Relaxed surfaces of ZrCuSi (Pnma)

Miller indices refer to the conventional cell with roughly a = 6.5 Å, b = 3.9 Å, c = 7.2 Å. A slab's termination, or an adsorbate's site, needn't be the most stable one. Unless it was free, the lattice is the bulk crystal's, which may come from another functional.

A (210) slab with OH added as an adsorbate (12 Cu, 1 H, 1 O, 12 Si and 12 Zr atoms), relaxed in RPBE with the first 18 atoms held:
38
Lattice="7.3633 0 0 0 10.2931 0 0 0 21.6111" pbc="T T F"
Si 2.822 2.444 6.294
Si 0.859 7.591 6.294
Zr 1.451 4.909 6.579
Zr 2.23 10.056 6.579
Cu 0.49 1.958 6.935
Cu 3.192 7.105 6.935
Cu 4.164 4.307 7.173
Cu 6.881 9.454 7.173
Zr 5.05 1.461 7.605
Si 6.544 3.843 7.631
Zr 5.995 6.608 7.605
Si 4.501 8.99 7.631
Si 0.802 0.391 8.811
Si 2.88 5.538 8.811
Zr 2.277 2.831 9.069
Zr 1.405 7.978 9.069
Cu 0.476 5.008 9.388
Cu 3.205 10.154 9.388
Cu 6.888 2.232 9.714
Cu 4.171 7.373 9.765
Zr 5.086 4.386 10.008
Zr 5.949 9.562 10.03
Si 4.479 1.702 10.293
Si 6.562 6.86 10.328
Zr 1.395 0.641 11.492
Si 0.805 3.412 11.47
Zr 2.284 5.788 11.507
Si 2.866 8.542 11.515
Cu 3.177 2.923 11.928
Cu 0.447 8.11 11.94
Cu 4.179 0.155 12.175
Cu 6.838 5.298 12.171
Zr 5.899 2.354 12.522
Si 4.516 4.772 12.743
Si 6.536 10.013 12.745
Zr 5.077 7.513 12.886
O 4.83 7.76 14.786
H 4.878 8.175 15.654

A (210) slab with OH added as an adsorbate (12 Cu, 1 H, 1 O, 12 Si and 12 Zr atoms), relaxed in RPBE with the first 18 atoms held:
38
Lattice="7.3633 0 0 0 10.2931 0 0 0 21.6111" pbc="T T F"
Si 2.822 2.444 6.294
Si 0.859 7.591 6.294
Zr 1.451 4.909 6.579
Zr 2.23 10.056 6.579
Cu 0.49 1.958 6.935
Cu 3.192 7.105 6.935
Cu 4.164 4.307 7.173
Cu 6.881 9.454 7.173
Zr 5.05 1.461 7.605
Si 6.544 3.843 7.631
Zr 5.995 6.608 7.605
Si 4.501 8.99 7.631
Si 0.802 0.391 8.811
Si 2.88 5.538 8.811
Zr 2.277 2.831 9.069
Zr 1.405 7.978 9.069
Cu 0.476 5.008 9.388
Cu 3.205 10.154 9.388
Cu 6.878 2.242 9.733
Cu 4.166 7.368 9.726
Zr 5.957 9.56 10.035
Zr 5.089 4.415 10.112
Si 4.476 1.701 10.303
Si 6.558 6.864 10.276
Zr 1.401 0.636 11.501
Si 0.811 3.399 11.497
Zr 2.332 5.773 11.53
Si 2.876 8.543 11.47
Cu 3.177 2.987 11.858
Cu 0.506 8.076 11.924
Cu 4.186 0.132 12.184
Cu 6.918 5.344 12.151
Zr 5.16 7.503 12.525
Zr 5.91 2.308 12.586
Si 6.532 9.942 12.794
Si 4.591 4.87 12.861
O 5.135 3.618 14.207
H 4.363 3.274 14.694

A (210) slab (12 Cu, 12 Si and 12 Zr atoms), relaxed in RPBE with the first 18 atoms held:
36
Lattice="7.3633 0 0 0 10.2931 0 0 0 21.6111" pbc="T T F"
Si 2.822 2.444 6.294
Si 0.859 7.591 6.294
Zr 1.451 4.909 6.579
Zr 2.23 10.056 6.579
Cu 0.49 1.958 6.935
Cu 3.192 7.105 6.935
Cu 4.164 4.307 7.173
Cu 6.881 9.454 7.173
Zr 5.05 1.461 7.605
Si 6.544 3.843 7.631
Zr 5.995 6.608 7.605
Si 4.501 8.99 7.631
Si 0.802 0.391 8.811
Si 2.88 5.538 8.811
Zr 2.277 2.831 9.069
Zr 1.405 7.978 9.069
Cu 0.476 5.008 9.388
Cu 3.205 10.154 9.388
Cu 6.885 2.234 9.72
Cu 4.16 7.382 9.722
Zr 5.088 4.411 10.041
Zr 5.958 9.559 10.042
Si 4.483 1.706 10.301
Si 6.564 6.853 10.3
Zr 1.372 0.637 11.506
Si 0.818 3.403 11.478
Zr 2.311 5.783 11.507
Si 2.862 8.547 11.48
Cu 3.2 2.933 11.947
Cu 0.481 8.082 11.945
Cu 4.17 0.139 12.18
Cu 6.873 5.285 12.181
Zr 5.913 2.333 12.531
Zr 5.132 7.481 12.531
Si 4.541 4.802 12.816
Si 6.505 9.948 12.815

A (210) slab with CO added as an adsorbate (1 C, 12 Cu, 1 O, 12 Si and 12 Zr atoms), relaxed in RPBE with the first 18 atoms held:
38
Lattice="7.3633 0 0 0 10.2931 0 0 0 21.6111" pbc="T T F"
Si 2.822 2.444 6.294
Si 0.859 7.591 6.294
Zr 1.451 4.909 6.579
Zr 2.23 10.056 6.579
Cu 0.49 1.958 6.935
Cu 3.192 7.105 6.935
Cu 4.164 4.307 7.173
Cu 6.881 9.454 7.173
Zr 5.05 1.461 7.605
Si 6.544 3.843 7.631
Zr 5.995 6.608 7.605
Si 4.501 8.99 7.631
Si 0.802 0.391 8.811
Si 2.88 5.538 8.811
Zr 2.277 2.831 9.069
Zr 1.405 7.978 9.069
Cu 0.476 5.008 9.388
Cu 3.205 10.154 9.388
Cu 6.89 2.238 9.72
Cu 4.175 7.345 9.765
Zr 5.087 4.397 10.019
Zr 5.95 9.56 10.043
Si 4.488 1.699 10.294
Si 6.562 6.847 10.322
Si 2.867 8.616 11.384
Zr 1.373 0.645 11.512
Si 0.812 3.411 11.478
Zr 2.339 5.826 11.624
Cu 3.179 2.892 11.931
Cu 0.469 8.12 11.924
Cu 4.176 0.148 12.198
Cu 6.848 5.283 12.177
Zr 5.925 2.308 12.536
Si 4.577 4.684 12.75
Zr 5.059 7.5 12.657
Si 6.521 9.948 12.815
C 2.978 6.672 13.518
O 3.557 7.282 14.417

A (210) slab with CO added as an adsorbate (1 C, 12 Cu, 1 O, 12 Si and 12 Zr atoms), relaxed in RPBE with the first 18 atoms held:
38
Lattice="7.3633 0 0 0 10.2931 0 0 0 21.6111" pbc="T T F"
Si 2.822 2.444 6.294
Si 0.859 7.591 6.294
Zr 1.451 4.909 6.579
Zr 2.23 10.056 6.579
Cu 0.49 1.958 6.935
Cu 3.192 7.105 6.935
Cu 4.164 4.307 7.173
Cu 6.881 9.454 7.173
Zr 5.05 1.461 7.605
Si 6.544 3.843 7.631
Zr 5.995 6.608 7.605
Si 4.501 8.99 7.631
Si 0.802 0.391 8.811
Si 2.88 5.538 8.811
Zr 2.277 2.831 9.069
Zr 1.405 7.978 9.069
Cu 0.476 5.008 9.388
Cu 3.205 10.154 9.388
Cu 6.882 2.233 9.716
Cu 4.149 7.375 9.729
Zr 5.091 4.417 10.042
Zr 5.95 9.562 10.042
Si 4.483 1.708 10.303
Si 6.559 6.851 10.3
Zr 1.368 0.644 11.509
Si 0.819 3.386 11.466
Si 2.858 8.564 11.48
Zr 2.308 5.788 11.58
Cu 0.471 8.129 11.902
Cu 3.202 2.923 11.955
Cu 4.166 0.142 12.188
Cu 6.887 5.269 12.166
Zr 5.916 2.325 12.539
Zr 5.12 7.484 12.525
Si 4.58 4.776 12.814
Si 6.498 9.948 12.824
C 1.906 5.963 13.805
O 1.747 6.052 14.953
